Relaxed structures from a DFT study of gaseous InCl2(dmp); name: dichloro(3-dimethylaminopropyl)indium

They can include metastable forms and fragments. An ion may have rearranged or come apart. Learned potentials proposed many of the starting structures.

The neutral form of InCl2(dmp) (5 C, 2 Cl, 12 H, 1 In and 1 N atoms, singlet), relaxed in ωB97X-D3(BJ):
21
pbc="F F F"
In 0.058 1.614 -1.047
Cl -1.812 2.964 -0.608
Cl 2.043 2.775 -0.598
C -0.105 -0.121 -2.29
C 0.097 -1.312 -1.341
C -0.555 -1.087 0.028
N -0.025 0.116 0.715
C 1.331 -0.112 1.241
C -0.921 0.549 1.799
H -1.113 -0.135 -2.733
H 0.623 -0.127 -3.112
H -0.326 -2.241 -1.76
H 1.173 -1.51 -1.206
H -1.636 -0.925 -0.111
H -0.432 -1.969 0.684
H 1.703 0.814 1.699
H 2.017 -0.378 0.427
H 1.324 -0.923 1.992
H -0.523 1.466 2.255
H -1.007 -0.235 2.573
H -1.914 0.776 1.391

The cation of InCl2(dmp) (5 C, 2 Cl, 12 H, 1 In and 1 N atoms, charge +1, doublet), relaxed in ωB97X-D3(BJ):
21
pbc="F F F"
In -1.475 -0.612 1.061
Cl -3.39 0.447 0.453
Cl -0.822 -1.95 2.777
C -0.897 -1.926 -0.954
C 0.023 -0.933 -1.59
C 0.993 -0.282 -0.603
N 0.281 0.565 0.402
C -0.179 1.845 -0.198
C 1.171 0.844 1.559
H -0.467 -2.739 -0.351
H -1.881 -2.12 -1.398
H 0.627 -1.488 -2.337
H -0.539 -0.183 -2.165
H 1.737 0.339 -1.128
H 1.537 -1.06 -0.047
H -0.718 2.429 0.559
H 0.689 2.421 -0.554
H -0.863 1.654 -1.034
H 1.46 -0.099 2.041
H 0.639 1.471 2.287
H 2.073 1.377 1.219

The anion of InCl2(dmp) (5 C, 2 Cl, 12 H, 1 In and 1 N atoms, charge -1, doublet), relaxed in ωB97X-D3(BJ):
21
pbc="F F F"
In -1.936 -0.982 0.713
Cl -1.852 -2.272 -1.419
Cl -3.443 -2.383 2.15
C 0.03 -1.421 1.617
C 1.174 -0.501 1.192
C 1.124 -0.105 -0.287
N -0.065 0.665 -0.643
C -0.109 1.973 -0.019
C -0.241 0.754 -2.081
H 0.215 -2.456 1.281
H -0.084 -1.449 2.713
H 1.183 0.411 1.814
H 2.163 -0.973 1.361
H 2.046 0.459 -0.566
H 1.101 -1.024 -0.895
H 0.762 2.608 -0.305
H -1.032 2.49 -0.322
H -0.129 1.881 1.076
H 0.585 1.321 -2.569
H -1.192 1.261 -2.306
H -0.296 -0.257 -2.505

The neutral form of InCl(dmp) (5 C, 1 Cl, 12 H, 1 In and 1 N atoms, doublet), relaxed in ωB97X-D3(BJ):
20
pbc="F F F"
In 0.317 1.385 -1.633
Cl 1.871 0.048 -2.9
C -1.625 0.35 -1.613
C -1.718 -0.396 -0.28
C -0.363 -0.92 0.207
N 0.633 0.158 0.393
C 1.981 -0.398 0.557
C 0.295 1.026 1.527
H -2.478 1.022 -1.777
H -1.562 -0.348 -2.464
H -2.394 -1.267 -0.353
H -2.162 0.254 0.492
H 0.052 -1.605 -0.548
H -0.473 -1.487 1.152
H 2.244 -0.989 -0.329
H 2.041 -1.031 1.462
H 2.708 0.423 0.647
H 1.062 1.807 1.628
H -0.673 1.518 1.361
H 0.245 0.45 2.47

The cation of InCl(dmp) (5 C, 1 Cl, 12 H, 1 In and 1 N atoms, charge +1, singlet), relaxed in ωB97X-D3(BJ):
20
pbc="F F F"
In 0.304 0.995 -1.673
Cl 2.183 2.142 -2.142
C -1.611 0.116 -1.7
C -1.805 -0.358 -0.252
C -0.529 -0.954 0.36
N 0.612 0.005 0.327
C 1.914 -0.685 0.454
C 0.484 1.047 1.371
H -2.376 0.827 -2.036
H -1.584 -0.72 -2.416
H -2.588 -1.131 -0.212
H -2.172 0.472 0.373
H -0.224 -1.839 -0.22
H -0.703 -1.282 1.398
H 2.026 -1.425 -0.351
H 1.984 -1.202 1.425
H 2.726 0.052 0.378
H 1.308 1.767 1.273
H -0.472 1.58 1.268
H 0.523 0.593 2.375

The anion of InCl(dmp) (5 C, 1 Cl, 12 H, 1 In and 1 N atoms, charge -1, singlet), relaxed in ωB97X-D3(BJ):
20
pbc="F F F"
In 0.329 1.676 -1.807
Cl 1.594 -0.374 -2.938
C -1.578 0.389 -1.626
C -1.684 -0.378 -0.301
C -0.331 -0.904 0.187
N 0.64 0.161 0.452
C 1.989 -0.364 0.588
C 0.278 0.993 1.585
H -2.492 0.992 -1.791
H -1.501 -0.325 -2.466
H -2.36 -1.258 -0.359
H -2.127 0.264 0.482
H 0.103 -1.534 -0.606
H -0.456 -1.536 1.098
H 2.263 -0.897 -0.334
H 2.08 -1.05 1.462
H 2.698 0.468 0.721
H 1.034 1.782 1.715
H -0.688 1.486 1.408
H 0.208 0.407 2.529
